Relaxed structures: Pm-3m AuZn(111) on P63/mmc BaAgP(0001)

2 cells of AuZn(111) on 2 of BaAgP(0001), with [10-1] along [11-20]; the film is strained by +1.0% and +1.0% in the plane and −0.4% along its normal. The learned potential PET-MAD placed the film on the substrate, for up to three pairs of terminations. DFT then relaxed up to 6 Å on each side of the interface, with the rest of the substrate held and the rest of the film rigid, and the same atoms of each slab alone.

The interface (10 Ag, 14 Au, 10 Ba, 10 P and 14 Zn atoms), relaxed in r2SCAN+rVV10:
58
Lattice="4.4837 0 0 0 7.7661 0 0 0 50.4" pbc="T T F"
Ba 4.481 0.079 7.685
Ag 4.481 5.013 9.329
P 2.241 6.474 9.379
Ag 2.243 1.42 9.587
P 4.483 2.541 9.728
Ba 2.24 3.928 11.72
Ba 4.481 7.725 11.748
P 2.242 1.294 13.953
Ag 0 2.589 13.953
P 0 5.177 13.953
Ag 2.242 6.472 13.953
Ba 0 0 16.169
Ba 2.242 3.883 16.169
Ag 2.242 1.294 18.385
P 0 2.589 18.385
Ag 0 5.177 18.385
P 2.242 6.472 18.385
Ba 0 0 20.601
Ba 2.242 3.883 20.601
P 2.242 1.294 22.818
Ag 0 2.589 22.818
P 0 5.177 22.818
Ag 2.242 6.472 22.818
Ba 0.002 0.06 25.096
Ba 2.245 3.843 25.058
P 2.246 6.445 27.072
Ag 0.005 5.276 27.245
P 0.004 2.612 27.289
Ag 2.241 1.159 27.523
Ba 2.251 3.987 29.305
Au 2.258 1.356 31.528
Au 0.015 5.236 31.555
Zn 0.017 2.645 31.985
Zn 2.258 6.552 31.99
Au 0.017 0.064 32.952
Au 2.261 3.98 33.058
Zn 2.262 1.365 34.079
Zn 0.026 5.248 34.113
Au 0.022 2.633 34.807
Au 2.271 6.54 34.828
Zn 0.031 0.058 35.751
Zn 2.271 3.937 35.799
Au 2.274 1.343 36.672
Au 0.033 5.226 36.672
Zn 0.033 2.638 37.574
Zn 2.274 6.521 37.574
Au 0.032 0.054 38.567
Au 2.273 3.937 38.567
Zn 2.277 1.346 39.43
Zn 0.035 5.229 39.43
Au 0.036 2.642 40.132
Au 2.278 6.525 40.132
Zn 0.051 0.038 41.49
Zn 2.293 3.921 41.49
Au 2.295 1.329 42.186
Au 0.053 5.212 42.186
Zn 0.054 2.62 42.756
Zn 2.296 6.503 42.756

The slab of P63/mmc BaAgP(0001) alone (10 Ag, 10 Ba and 10 P atoms), relaxed in r2SCAN+rVV10:
30
Lattice="4.4837 0 0 0 7.7661 0 0 0 34.56" pbc="T T F"
Ba 4.481 0.079 6.582
Ag 4.481 5.013 8.225
P 2.241 6.474 8.275
Ag 2.243 1.42 8.483
P 4.483 2.541 8.624
Ba 2.24 3.928 10.616
Ba 4.481 7.725 10.644
P 2.242 1.294 12.849
Ag 0 2.589 12.849
P 0 5.177 12.849
Ag 2.242 6.472 12.849
Ba 0 0 15.066
Ba 2.242 3.883 15.066
Ag 2.242 1.294 17.282
P 0 2.589 17.282
Ag 0 5.177 17.282
P 2.242 6.472 17.282
Ba 0 0 19.498
Ba 2.242 3.883 19.498
P 2.242 1.294 21.714
Ag 0 2.589 21.714
P 0 5.177 21.714
Ag 2.242 6.472 21.714
Ba 2.241 3.845 23.904
Ba 0 0.046 23.953
P 2.242 6.421 25.971
Ag 0 5.306 26.084
Ag 2.245 1.137 26.334
P 0 2.588 26.313
Ba 2.242 3.965 27.971

The strained slab of Pm-3m AuZn(111) alone (14 Au and 14 Zn atoms), relaxed in r2SCAN+rVV10:
28
Lattice="4.4837 0 0 0 7.7661 0 0 0 25.6" pbc="T T F"
Au 2.296 1.383 7.24
Au 0.054 5.266 7.24
Zn 0.054 2.689 7.619
Zn 2.296 6.572 7.619
Au 0.054 0.111 8.561
Au 2.296 3.994 8.561
Zn 2.294 1.386 9.753
Zn 0.052 5.269 9.753
Au 0.052 2.656 10.466
Au 2.293 6.539 10.466
Zn 0.05 0.075 11.367
Zn 2.292 3.958 11.367
Au 2.29 1.38 12.303
Au 0.049 5.263 12.303
Zn 0.049 2.674 13.206
Zn 2.29 6.557 13.206
Au 0.047 0.091 14.199
Au 2.289 3.974 14.199
Zn 2.293 1.383 15.061
Zn 0.051 5.266 15.061
Au 0.052 2.679 15.763
Au 2.294 6.562 15.763
Zn 0.067 0.074 17.121
Zn 2.309 3.957 17.121
Au 2.311 1.366 17.817
Au 0.069 5.249 17.817
Zn 0.07 2.657 18.388
Zn 2.312 6.54 18.388

The interface (10 Ag, 14 Au, 10 Ba, 10 P and 14 Zn atoms), relaxed in r2SCAN+rVV10:
58
Lattice="4.4837 0 0 0 7.7661 0 0 0 50.4" pbc="T T F"
Ba 4.481 0.079 7.674
Ag 4.481 5.013 9.317
P 2.241 6.474 9.368
Ag 2.243 1.42 9.576
P 4.483 2.541 9.717
Ba 2.24 3.928 11.709
Ba 4.481 7.725 11.737
P 2.242 1.294 13.942
Ag 0 2.589 13.942
P 0 5.177 13.942
Ag 2.242 6.472 13.942
Ba 0 0 16.158
Ba 2.242 3.883 16.158
Ag 2.242 1.294 18.374
P 0 2.589 18.374
Ag 0 5.177 18.374
P 2.242 6.472 18.374
Ba 0 0 20.59
Ba 2.242 3.883 20.59
P 2.242 1.294 22.806
Ag 0 2.589 22.806
P 0 5.177 22.806
Ag 2.242 6.472 22.806
Ba 2.24 3.846 25.038
Ba 4.483 0.048 25.068
P 2.239 6.442 27.063
Ag 4.481 5.267 27.235
P 4.481 2.604 27.265
Ag 2.242 1.156 27.452
Ba 2.237 3.934 29.277
Zn 2.231 6.532 31.739
Zn 4.474 2.647 31.802
Au 4.472 5.269 31.792
Au 2.232 1.46 31.884
Zn 4.472 0.087 32.381
Zn 2.228 4.043 32.734
Au 2.219 7.58 34.208
Au 4.466 3.744 34.259
Zn 2.222 2.381 34.936
Zn 4.462 6.333 34.871
Au 2.22 5.022 35.836
Au 4.462 1.126 35.86
Zn 4.461 3.692 36.776
Zn 2.219 7.575 36.776
Au 2.219 2.398 37.678
Au 4.461 6.281 37.678
Zn 4.458 1.105 38.636
Zn 2.216 4.988 38.636
Au 4.458 3.691 39.525
Au 2.216 7.574 39.525
Zn 2.217 2.399 40.251
Zn 4.459 6.282 40.251
Au 4.472 1.106 41.44
Au 2.23 4.989 41.44
Zn 4.474 3.698 42.375
Zn 2.232 7.581 42.375
Au 2.233 2.403 42.78
Au 4.475 6.286 42.78

The strained slab of Pm-3m AuZn(111) alone (14 Au and 14 Zn atoms), relaxed in r2SCAN+rVV10:
28
Lattice="4.4837 0 0 0 7.7661 0 0 0 25.6" pbc="T T F"
Zn 0.008 2.683 7.395
Zn 2.25 6.568 7.389
Zn 0.006 0.149 7.519
Au 2.249 1.469 7.479
Zn 2.248 4.032 7.546
Au 0.008 5.354 7.483
Au 4.463 3.754 9.827
Au 2.22 7.638 9.827
Zn 2.221 2.444 10.41
Zn 4.463 6.327 10.405
Au 4.465 1.125 11.353
Au 2.223 5.01 11.351
Zn 4.465 3.673 12.336
Zn 2.223 7.556 12.336
Au 2.223 2.379 13.239
Au 4.465 6.262 13.239
Zn 4.463 1.086 14.196
Zn 2.221 4.969 14.196
Au 4.462 3.672 15.086
Au 2.22 7.555 15.086
Zn 2.222 2.38 15.812
Zn 4.463 6.263 15.812
Au 4.476 1.087 17.001
Au 2.235 4.97 17.001
Zn 4.479 3.679 17.936
Zn 2.237 7.562 17.936
Au 2.237 2.384 18.341
Au 4.479 6.267 18.341
